Relaxed point defects in MgSi16O32 (P2/m)

Each is one defect in a periodic cell, named by the atoms that it adds and removes. Nearby atoms may have rearranged, and its site needn't be the most stable one. Unless it was free, the lattice is the bulk crystal's, which may come from another functional.

One O vacancy (Mg2O63Si32), loosely relaxed in r2SCAN:
97
Lattice="9.8668 -8.3454 -0.0065 -9.8668 -8.3454 0.0065 0.0171 -8.3454 -10.0424" pbc="T T T"
O -6.708 -19.095 -9.768
O 3.116 -19.069 -9.796
O -6.755 -14.313 -9.791
O 3.153 -14.288 -9.776
O -3.582 -12.518 -8.887
Si -3.354 -14.11 -8.824
Si -3.351 -10.926 -8.823
Si -3.322 -19.308 -8.681
O -6.493 -16.685 -8.698
O 3.374 -16.697 -8.702
Si 6.541 -14.071 -8.687
Si -6.215 -18.257 -8.479
Si 3.621 -18.274 -8.483
Si -6.248 -15.107 -8.478
Si 3.648 -15.124 -8.485
O 6.279 -12.516 -8.352
O -4.626 -18.456 -8.261
O 5.236 -14.92 -8.267
O 5.195 -18.551 -8.242
O -4.675 -14.827 -8.234
O -2.049 -18.768 -7.871
O 7.814 -14.614 -7.879
O -2.094 -14.449 -7.89
O -2.09 -10.59 -7.891
O 2.823 -18.796 -7.194
O -7.048 -14.588 -7.189
O 2.86 -14.594 -7.193
O 2.864 -10.441 -7.193
O 0.262 -14.756 -6.791
O 0.266 -10.276 -6.791
O 0.277 -18.422 -6.716
O 0.273 -6.611 -6.716
O 1.273 -20.863 -6.639
Si -1.312 -18.18 -6.572
Si -1.321 -15.023 -6.605
Si -1.318 -10.013 -6.606
Si -1.316 -6.855 -6.573
O -1.591 -16.602 -6.437
O -1.593 -8.434 -6.438
Si 1.572 -19.306 -6.332
Si -8.298 -14.075 -6.327
Si 1.649 -14.12 -6.258
O 1.537 -12.517 -6.264
Si 1.652 -10.913 -6.258
O -1.875 -18.954 -5.272
O -1.86 -14.26 -5.285
O -1.857 -10.776 -5.286
O -1.882 -6.083 -5.274
O 1.952 -14.64 -4.76
O -7.96 -10.781 -4.757
O 1.957 -10.395 -4.76
O 1.905 -5.911 -4.765
Si -1.46 -14.051 -3.733
Si -1.456 -10.986 -3.734
Si 8.192 -10.934 -3.71
Si -1.679 -5.759 -3.705
O -0.987 -12.519 -3.514
O 8.059 -12.519 -3.462
O 1.625 -16.887 -3.418
Si 1.349 -15.303 -3.417
Si -8.51 -10.129 -3.383
O -0.242 -9.993 -3.35
Si 1.353 -9.733 -3.417
O 1.627 -8.149 -3.417
Si 1.354 -6.562 -3.391
O -0.246 -15.045 -3.349
O -0.222 -18.765 -3.23
O -0.226 -6.276 -3.234
O 7.055 -10.159 -2.885
O -2.815 -6.534 -2.878
O -2.736 -14.376 -2.825
O -2.731 -10.657 -2.825
O 2.115 -5.884 -2.154
O 2.05 -14.628 -2.139
O -7.743 -10.804 -2.146
O 2.053 -10.408 -2.139
O -5.129 -10.757 -1.836
O 4.65 -10.16 -1.828
O -5.221 -6.535 -1.823
O 4.731 -5.944 -1.842
Si -3.64 -14.847 -1.591
O 3.533 -12.519 -1.624
Si -3.637 -10.191 -1.59
Si 6.183 -9.704 -1.619
Si -3.687 -6.989 -1.612
O -3.665 -8.589 -1.483
O 6.205 -8.103 -1.49
Si 3.331 -14.087 -1.338
Si 3.334 -10.951 -1.337
Si -6.523 -11.333 -1.23
Si 3.338 -5.36 -1.239
O 6.789 -10.38 -0.281
O -3.082 -6.311 -0.275
O -3.049 -14.23 -0.219
O -3.042 -10.804 -0.218
Mg 9.83 -8.378 -0.014
Mg -0.037 -8.312 -0.008

One O vacancy (Mg2O63Si32, charge +2), loosely relaxed in r2SCAN:
97
Lattice="9.8668 -8.3454 -0.0065 -9.8668 -8.3454 0.0065 0.0171 -8.3454 -10.0424" pbc="T T T"
O 3.244 -19.135 -9.824
O -7.038 -14.283 -9.788
Mg -0.829 -19.781 -9.725
O -6.755 -19.049 -9.747
O 3.013 -14.281 -9.704
O -3.548 -12.451 -9.014
Si -3.38 -14.039 -8.88
Si -3.248 -10.868 -8.894
Si -3.372 -19.304 -8.68
O 3.315 -16.732 -8.744
O -6.544 -16.624 -8.701
Si 6.405 -14.07 -8.678
Si 3.714 -18.279 -8.526
Si -6.225 -18.195 -8.488
Si -6.336 -15.051 -8.459
O -4.585 -18.318 -8.391
Si 3.532 -15.16 -8.449
O -4.791 -14.665 -8.387
O 6.117 -12.483 -8.407
O 5.308 -18.447 -8.331
O 5.121 -14.913 -8.232
O -1.933 -18.96 -7.962
O 7.709 -14.518 -7.868
O -2.012 -10.621 -7.908
O -2.22 -14.412 -7.846
O 2.949 -18.874 -7.244
O -7.1 -14.54 -7.158
O 2.762 -14.724 -7.107
O 2.978 -10.398 -7.144
O 0.373 -18.43 -6.924
O 0.356 -10.223 -6.871
O 0.211 -6.461 -6.867
O 0.167 -14.679 -6.779
Si -1.206 -18.226 -6.656
O -1.578 -16.673 -6.689
Si -1.229 -9.97 -6.67
Si -1.392 -15.063 -6.639
O -1.536 -8.392 -6.579
Si -1.354 -6.803 -6.618
O 1.316 -20.809 -6.5
Si 1.673 -19.244 -6.357
Si -8.355 -14.047 -6.271
O 1.597 -12.493 -6.308
Si 1.706 -10.887 -6.275
Si 1.573 -14.098 -6.23
O -1.698 -18.964 -5.323
O -1.728 -10.653 -5.29
O -1.881 -6.119 -5.262
O -1.952 -14.523 -5.226
O 1.965 -18.867 -4.823
O 1.923 -10.378 -4.757
O 1.766 -14.56 -4.677
O 1.746 -6.019 -4.723
Si -1.403 -11.028 -3.765
Si -1.571 -14.104 -3.72
O -1.006 -12.591 -3.675
Si 8.292 -10.949 -3.735
Si -1.74 -5.778 -3.687
O 8.065 -12.524 -3.49
Si -8.437 -10.065 -3.365
Si 1.386 -9.788 -3.359
O 1.586 -16.802 -3.251
Si 1.223 -15.25 -3.336
O 1.57 -8.197 -3.275
Si 1.245 -6.619 -3.302
O -0.112 -18.847 -3.214
O -0.188 -10.142 -3.166
O -0.369 -15.049 -3.145
O -0.343 -6.371 -3.133
O 7.182 -10.091 -2.957
O -2.966 -6.486 -2.906
O -2.861 -14.24 -2.79
O -2.687 -10.767 -2.825
O -7.565 -10.747 -2.212
O 2.181 -10.5 -2.153
O 2.002 -5.865 -2.106
O 1.909 -14.493 -2.021
O 4.799 -10.24 -1.872
O 4.597 -6.01 -1.774
Si 6.305 -9.682 -1.676
O -5.301 -6.761 -1.662
Si -3.744 -14.832 -1.589
O 3.677 -12.598 -1.605
O -5.009 -10.885 -1.612
Si -3.544 -10.256 -1.586
O 6.232 -8.084 -1.556
Si -3.685 -7.055 -1.593
O -3.536 -8.658 -1.486
Si 3.486 -10.996 -1.363
Si 3.358 -14.133 -1.331
Si -6.51 -11.369 -1.17
Si 3.224 -5.372 -1.172
O 6.954 -10.303 -0.331
O -3.069 -6.349 -0.281
Mg 0.863 -13.621 -0.209
O -2.783 -10.827 -0.193
O 6.714 -5.873 -0.21

One O vacancy (Mg2O63Si32, charge +1, atomic moments summing to 0.3 μB), loosely relaxed in r2SCAN:
97
Lattice="9.8668 -8.3454 -0.0065 -9.8668 -8.3454 0.0065 0.0171 -8.3454 -10.0424" pbc="T T T"
O -6.995 -14.581 -9.979
O 3.057 -19.175 -9.635
O -6.705 -18.986 -9.647
Mg -0.254 -22.027 -9.372
Si 6.306 -13.965 -8.854
O 3.283 -16.763 -8.682
Si 3.439 -15.166 -8.745
Si -3.565 -14.09 -8.693
Si -3.435 -19.228 -8.623
Si -3.279 -10.932 -8.584
Si -6.592 -15.024 -8.45
O 5.023 -14.866 -8.538
O 5.966 -12.43 -8.544
Si 3.617 -18.295 -8.358
O -6.669 -16.636 -8.4
O -3.377 -12.522 -8.372
Si -6.26 -18.192 -8.31
O 5.195 -18.558 -8.172
O -5.067 -14.511 -8.224
O -4.653 -18.293 -8.128
O 7.622 -14.392 -7.984
O -2.491 -14.97 -7.881
O -2.141 -19.014 -7.71
O -2.073 -10.352 -7.7
O 2.627 -14.44 -7.573
O 0.048 -14.699 -7.158
O -9.717 -14.453 -7.24
O 2.832 -18.712 -7.031
O 2.889 -10.494 -7.034
O 0.239 -19.016 -6.688
Si -1.405 -15.259 -6.734
Si 8.506 -14.877 -6.708
Si -8.128 -14.268 -6.714
Si 1.419 -14.062 -6.586
O 0.331 -10 -6.631
Si -1.263 -18.444 -6.496
O -1.262 -16.843 -6.497
O 1.228 -12.467 -6.521
Si -1.252 -9.71 -6.485
O -1.454 -8.109 -6.5
O -7.958 -12.697 -6.4
Si 1.703 -19.461 -6.17
Si 1.586 -10.936 -6.211
O -1.887 -14.537 -5.374
O 8.052 -14.12 -5.362
O 1.836 -6.716 -5.297
O -1.881 -18.984 -5.111
O 1.767 -14.611 -5.108
O -1.8 -10.302 -5.092
O -7.998 -10.757 -4.603
O 1.873 -10.765 -4.619
Si -1.529 -14.131 -3.857
O -1.313 -12.537 -3.779
Si -1.484 -5.68 -3.752
Si 1.415 -6.912 -3.73
Si 1.384 -15.131 -3.631
Si -1.537 -10.954 -3.643
Si 8.348 -10.919 -3.571
O 1.73 -16.698 -3.525
O -0.154 -6.57 -3.527
O -0.189 -14.889 -3.372
O -1.184 -4.143 -3.383
Si 1.376 -18.253 -3.32
Si 1.379 -10.029 -3.276
O 1.671 -8.454 -3.34
O -0.222 -18.409 -3.127
O -0.19 -10.302 -2.996
O -2.735 -14.574 -2.906
O -2.714 -6.189 -2.841
O -2.789 -10.638 -2.698
O 7.074 -10.489 -2.694
O 2.282 -5.983 -2.739
O 2.208 -14.322 -2.504
O 2.133 -10.65 -1.969
O -7.748 -10.461 -2.005
O 4.727 -6.512 -1.968
O -5.196 -6.653 -1.916
O -5.155 -10.12 -1.668
Si 6.291 -6.72 -1.65
O 4.72 -10.113 -1.557
Si -3.603 -6.779 -1.623
Si 3.367 -5.738 -1.573
Si -3.564 -9.907 -1.495
O -3.224 -8.335 -1.477
Si 3.384 -14.151 -1.428
O 3.834 -12.595 -1.376
O -6.207 -12.51 -1.409
Si 6.325 -9.862 -1.424
O 6.577 -8.274 -1.328
Si 3.483 -11.05 -1.155
Si -6.462 -10.936 -1.175
O -3.133 -14.175 -0.349
O -3.336 -5.996 -0.233
Mg 0.506 -10.936 -0.069
O -3.057 -10.557 -0.107
O 6.871 -10.594 -0.097
O 2.877 -6.31 -0.139

One O vacancy (Mg2O63Si32, charge -2), loosely relaxed in r2SCAN:
97
Lattice="9.8668 -8.3454 -0.0065 -9.8668 -8.3454 0.0065 0.0171 -8.3454 -10.0424" pbc="T T T"
O 3.133 -19.21 -9.781
O -6.78 -18.832 -9.769
O -6.645 -14.41 -9.794
Mg 0.304 -24.061 -9.276
Si -3.424 -19.393 -8.676
O 3.195 -16.807 -8.717
Si 3.531 -15.232 -8.668
Si 6.445 -14.136 -8.726
Si -3.291 -14.004 -8.668
Si -3.372 -10.851 -8.637
Si 3.531 -18.365 -8.458
Si -6.251 -18.171 -8.387
O -6.48 -16.592 -8.354
O 5.114 -15.03 -8.45
O 6.055 -12.585 -8.427
O -3.5 -12.437 -8.381
Si -6.182 -14.991 -8.336
O -4.664 -18.46 -8.235
O 5.116 -18.493 -8.185
O -4.558 -14.865 -8.205
O -1.963 -14.496 -7.904
O -2.121 -18.964 -7.841
O 7.685 -14.581 -7.843
O -2.167 -10.228 -7.801
O 2.763 -14.556 -7.424
O 2.726 -18.901 -7.192
O -6.83 -14.171 -7.153
O 2.85 -10.538 -7.168
Si -8.568 -14.313 -6.803
O 0.244 -10.245 -6.831
O 1.101 -20.963 -6.676
O 0.207 -18.486 -6.689
O 0.293 -14.994 -6.68
Si -1.384 -18.301 -6.573
Si -1.312 -15.162 -6.598
Si -1.264 -9.705 -6.575
O -1.704 -16.718 -6.52
O 1.337 -12.577 -6.483
Si -1.227 -6.44 -6.452
Si 1.635 -14.152 -6.364
O -1.249 -8.137 -6.405
Si 1.468 -19.469 -6.345
Si 1.566 -10.988 -6.316
O -1.883 -14.391 -5.299
O -1.961 -18.987 -5.229
O 7.554 -14.482 -5.182
O -1.845 -10.444 -5.238
O 1.675 -6.39 -5.179
O 2.111 -14.483 -4.855
O -8.045 -10.863 -4.763
O 1.839 -10.651 -4.757
Si -1.489 -14.048 -3.769
Si -1.639 -5.808 -3.756
O 1.604 -16.773 -3.738
Si 8.266 -10.991 -3.698
Si -1.554 -10.865 -3.715
Si 1.327 -6.789 -3.693
O -1.33 -12.456 -3.611
Si 1.33 -18.344 -3.496
Si 1.46 -15.185 -3.537
O -1.399 -4.222 -3.511
O -0.095 -14.771 -3.428
Si 1.367 -9.921 -3.392
O 1.693 -8.356 -3.421
O -0.251 -6.566 -3.377
O -0.251 -18.564 -3.262
O -0.221 -10.13 -3.179
O -2.669 -14.575 -2.831
O 7.053 -10.47 -2.782
O -2.796 -10.431 -2.791
O -2.721 -6.327 -2.695
O 2.19 -5.976 -2.561
O 2.237 -14.663 -2.236
O 2.124 -10.629 -2.162
O -7.731 -10.48 -2.187
O 4.742 -6.414 -1.976
O 4.669 -10.161 -1.767
O -5.162 -10.088 -1.749
O -5.107 -6.705 -1.749
O 3.754 -12.619 -1.596
Si 6.294 -6.711 -1.605
Si -3.575 -9.938 -1.476
Si 6.248 -9.879 -1.531
Si 3.369 -5.699 -1.507
O -6.225 -12.459 -1.381
O 6.453 -8.296 -1.4
Si -3.53 -6.835 -1.443
Si 3.468 -14.189 -1.323
Si 3.413 -11.07 -1.314
Si -6.491 -10.877 -1.262
O -3.23 -8.397 -1.139
O -3.142 -14.25 -0.273
O -3.131 -10.84 -0.212
O 6.722 -10.621 -0.181
O -3.084 -5.904 -0.204
Mg 0.001 -8.296 -0.055
O 2.995 -6.23 -0.015

One O vacancy (Mg2O63Si32, charge -1, atomic moments summing to 0.3 μB), loosely relaxed in r2SCAN:
97
Lattice="9.8668 -8.3454 -0.0065 -9.8668 -8.3454 0.0065 0.0171 -8.3454 -10.0424" pbc="T T T"
O 3.132 -19.207 -9.778
O -6.799 -18.845 -9.764
O -6.695 -14.446 -9.839
Mg 0.353 -24.042 -9.381
Si -3.414 -19.378 -8.679
O 3.211 -16.816 -8.659
Si 3.552 -15.241 -8.655
Si 6.463 -14.126 -8.732
Si -3.33 -14.009 -8.673
Si -3.366 -10.854 -8.64
Si 3.536 -18.382 -8.444
Si -6.255 -18.188 -8.388
O -6.501 -16.604 -8.379
Si -6.243 -15.004 -8.374
O 5.143 -15.031 -8.448
O 6.077 -12.579 -8.448
O -3.459 -12.437 -8.377
O -4.669 -18.463 -8.238
O 5.12 -18.517 -8.169
O -4.649 -14.773 -8.164
O -2.025 -14.568 -7.922
O -2.124 -18.951 -7.823
O 7.717 -14.55 -7.84
O -2.158 -10.203 -7.822
O 2.773 -14.536 -7.437
O 2.725 -18.967 -7.197
O -7.052 -14.241 -7.245
O 2.851 -10.534 -7.158
O 0.254 -10.227 -6.841
O 0.214 -18.439 -6.702
O 0.275 -14.987 -6.728
Si -8.689 -14.26 -6.706
O 0.989 -20.934 -6.632
Si -1.382 -18.293 -6.555
Si -1.328 -15.165 -6.606
Si -1.264 -9.741 -6.568
O -1.716 -16.718 -6.458
O 1.315 -12.573 -6.502
Si -1.182 -6.516 -6.518
Si 1.618 -14.148 -6.398
O -1.264 -8.165 -6.375
Si 1.444 -19.441 -6.336
Si 1.564 -10.992 -6.315
O -1.88 -14.354 -5.322
O -1.914 -19.031 -5.218
O 7.801 -14.34 -5.211
O -1.845 -10.478 -5.241
O 1.619 -6.409 -5.152
O 2.096 -14.485 -4.889
O -8.068 -10.869 -4.753
O 1.827 -10.668 -4.753
Si -1.481 -14.05 -3.786
O 1.644 -16.771 -3.734
Si 8.288 -10.964 -3.667
Si -1.551 -10.878 -3.708
Si -1.573 -5.757 -3.69
Si 1.46 -15.182 -3.57
O -1.305 -12.465 -3.596
Si 1.343 -6.811 -3.642
Si 1.335 -18.333 -3.485
O -0.102 -14.807 -3.448
Si 1.363 -9.937 -3.387
O 1.708 -8.374 -3.414
O -1.333 -4.184 -3.409
O -0.223 -6.558 -3.294
O -0.251 -18.501 -3.232
O -0.229 -10.121 -3.179
O -2.647 -14.587 -2.835
O -2.806 -10.451 -2.8
O 7.043 -10.456 -2.791
O -2.743 -6.304 -2.744
O 2.246 -5.982 -2.57
O 2.206 -14.635 -2.257
O 2.118 -10.643 -2.156
O -7.733 -10.489 -2.179
O 4.782 -6.411 -1.959
O 4.662 -10.144 -1.761
O -5.13 -6.707 -1.806
O -5.167 -10.086 -1.737
O 3.762 -12.615 -1.588
Si 6.329 -6.719 -1.602
Si -3.576 -9.936 -1.489
Si 6.242 -9.878 -1.531
Si -3.553 -6.831 -1.485
Si 3.406 -5.708 -1.494
Si 3.458 -14.185 -1.361
O -6.209 -12.466 -1.366
O 6.488 -8.301 -1.384
Si 3.414 -11.065 -1.31
Si -6.489 -10.887 -1.256
O -3.232 -8.386 -1.189
O -3.071 -14.282 -0.262
O -3.118 -10.814 -0.212
O 6.724 -10.622 -0.185
O -3.16 -5.917 -0.215
Mg 0.009 -8.329 -0.024
O 3.022 -6.264 -0.016
